Relaxed surfaces of NaF2Ag (P3m1)

Miller indices refer to the conventional cell with roughly a = 3.3 Å, c = 6.2 Å. A slab's termination, or an adsorbate's site, needn't be the most stable one. Unless it was free, the lattice is the bulk crystal's, which may come from another functional.

A (11-20) slab (7 Ag, 14 F and 7 Na atoms), relaxed in r2SCAN with the first 12 atoms held:
28
Lattice="5.567 0 0 0 6.2802 0 0 0 24.4623" pbc="T T F"
F 1.856 1.284 10.624
Ag 3.711 2.883 10.624
F 3.711 5.006 10.624
Na 0 6.176 10.624
F 4.639 1.284 12.231
Ag 0.928 2.883 12.231
F 0.928 5.006 12.231
Na 2.783 6.176 12.231
F 1.856 1.284 13.838
Ag 3.711 2.883 13.838
F 3.711 5.006 13.838
Na 0 6.176 13.838
Na 0.087 0.075 7.429
F 3.939 5.015 7.359
F 1.854 1.435 7.537
Ag 3.04 3.173 7.635
F 1.011 5.07 8.927
Na 2.867 6.24 8.942
F 4.691 1.302 9.049
Ag 0.693 2.982 9.283
Ag 0.693 2.982 15.179
F 4.691 1.302 15.413
F 1.011 5.07 15.536
Na 2.867 6.24 15.52
Ag 3.04 3.173 16.827
F 1.854 1.435 16.925
Na 0.087 0.075 17.033
F 3.939 5.015 17.103

A (01-11) slab (6 Ag, 12 F and 6 Na atoms), relaxed in r2SCAN with the first 8 atoms held:
24
Lattice="3.2141 0 0 -1.607 6.8694 0 0 0 28.4037" pbc="T T F"
F 1.607 0.715 12.499
Na 0 2.16 12.874
F 1.607 3.806 13.159
Ag 0 5.644 13.359
F 0 1.843 15.044
Na 1.607 3.288 15.418
F 0 4.934 15.704
Ag 1.607 6.772 15.904
F -0.001 5.11 7.41
Na 1.607 6.547 7.743
F 1.607 1.355 8.054
Ag 0 3.112 8.066
F 1.607 6.281 9.975
Na 1.607 0.862 10.292
Ag 1.607 4.201 10.364
F 0 2.484 10.63
F 1.607 3.028 17.69
Na 0 4.472 17.998
Ag 1.607 0.938 18.104
F 1.607 6.045 18.329
Ag 0 2.092 20.283
F 0 4.239 20.31
Na 1.607 5.716 20.57
F 1.607 0.428 20.745

A (11-21) slab (14 Ag, 28 F and 14 Na atoms), relaxed in r2SCAN with the first 20 atoms held:
56
Lattice="7.0549 0 0 2.662 10.2307 0 0 0 25.7182" pbc="T T F"
F 6.002 3.587 10.868
F 3.805 8.702 10.868
Ag 1.102 2.493 11.264
Ag 5.961 7.608 11.264
F 2.992 3.304 11.791
F 7.85 8.419 11.791
Na 4.765 2.046 12.081
Na 2.569 7.161 12.081
F 6.734 0.872 12.425
F 4.537 5.987 12.425
Ag 6.693 4.893 12.821
Ag 4.497 10.009 12.821
F 3.724 0.589 13.348
F 1.527 5.705 13.348
Na 3.301 4.447 13.638
Na 8.159 9.562 13.638
F 5.269 3.272 13.982
F 3.073 8.388 13.982
Ag 7.425 2.178 14.378
Ag 5.229 7.294 14.378
F 7.056 2.396 7.255
Na 0.336 0.192 7.509
F 4.691 9.08 7.892
Ag 1.731 3.069 8.214
F 8.791 8.816 8.413
Ag 6.687 8.511 8.487
F 3.668 3.591 8.648
Na 5.543 2.471 8.874
Na 3.507 7.491 8.88
F 5.417 6.324 9.397
F 0.428 1.096 9.536
Ag 2.549 0.221 10.048
Ag 7.439 5.203 10.04
F 4.561 0.931 10.093
F 2.304 6.114 10.078
Na 4.04 4.782 10.458
Na 8.911 9.817 10.512
F 2.287 2.94 14.922
F 7.163 7.978 14.989
Na 4.093 1.712 15.207
Na 1.934 6.756 15.348
F 5.975 0.458 15.561
F 3.856 5.494 15.569
Ag 3.706 10.078 15.747
Ag 5.939 4.997 15.868
F 3.084 0.097 16.293
F 7.895 5.181 16.525
Na 2.621 3.971 16.856
Na 7.516 9.042 16.886
F 2.485 8.091 17.107
Ag 6.596 2.564 17.32
F 4.476 2.655 17.264
Ag 4.358 8.439 17.929
F 1.507 2.391 17.983
Na 3.18 1.079 18.271
F 6.148 9.131 18.712

A (01-12) slab (14 Ag, 28 F and 14 Na atoms), relaxed in r2SCAN with the first 22 atoms held:
56
Lattice="6.4282 0 0 0 8.3924 0 0 0 29.4006" pbc="T T F"
F 1.607 5.269 11.942
F 4.821 5.269 11.942
Na 0 3.614 12.169
Na 3.214 3.614 12.169
F 1.607 2.124 12.251
F 4.821 2.124 12.251
Ag 1.607 0.535 13.659
Ag 4.821 0.535 13.659
F 0 7.116 14.025
F 3.214 7.116 14.025
F 0 3.97 14.334
F 3.214 3.97 14.334
Na 1.607 5.461 14.252
Na 4.821 5.461 14.252
Ag 0 2.382 15.742
Ag 3.214 2.382 15.742
F 1.607 0.57 16.108
F 4.821 0.57 16.108
Na 0 7.307 16.335
Na 3.214 7.307 16.335
F 1.607 5.816 16.417
F 4.821 5.816 16.417
Ag 0.007 3.067 7.512
F 1.471 1.419 7.764
F 4.858 1.46 7.75
Na 6.346 8.211 7.935
Na 3.145 8.366 7.85
F 1.535 6.72 7.979
F 4.688 6.726 8.074
Ag 2.262 5.1 9.025
Ag 5.479 5.157 9.164
F 3.113 3.421 9.921
Na 1.536 1.767 10.017
Na 4.689 1.775 9.993
F 6.323 3.383 9.96
F 3.094 0.212 10.124
F 6.31 0.226 10.176
Ag 3.896 6.925 11.05
Ag 0.724 6.941 11.059
Ag 1.053 4.179 17.575
Ag 4.195 4.199 17.572
F 0.107 2.405 18.335
Na 1.718 0.831 18.447
F 3.317 2.414 18.374
Na 4.874 0.815 18.489
F 0.064 7.645 18.533
F 3.274 7.602 18.578
Ag 5.712 5.871 19.387
Ag 2.452 5.937 19.529
F 4.893 4.262 20.414
F 1.745 4.27 20.53
Na 0.125 2.78 20.583
F 5.066 1.144 20.738
F 1.687 1.195 20.711
Na 3.357 2.621 20.658
Ag 0.235 7.938 21.012
